Relaxed crystal structures

C2SbH7 (Pmn21), relaxed in r2SCAN+D4:
{"group": "Pmn2_1", "cell": {"a": 10.148, "b": 5.175, "c": 4.665}, "sites": [["Sb", "2a", 0, 0.0292, 0], ["H", "2a", 0, 0.8121, 0.2779], ["C", "4b", 0.1574, 0.2592, 0.181], ["H", "4b", 0.2514, 0.1617, 0.1483], ["H", "4b", 0.1399, 0.2896, 0.4089], ["H", "4b", 0.16, 0.4448, 0.0713]]}

Si2SbH7 (Pmn21), relaxed in r2SCAN+D4:
{"group": "Pmn2_1", "cell": {"a": 13.137, "b": 4.746, "c": 4.89}, "sites": [["Sb", "2a", 0, -0.0123, 0], ["H", "2a", 0, 0.7484, 0.2626], ["Si", "4b", 0.1435, 0.2567, 0.2482], ["H", "4b", 0.2267, 0.054, 0.3065], ["H", "4b", 0.1095, 0.3875, 0.5086], ["H", "4b", 0.1837, 0.4807, 0.0658]]}
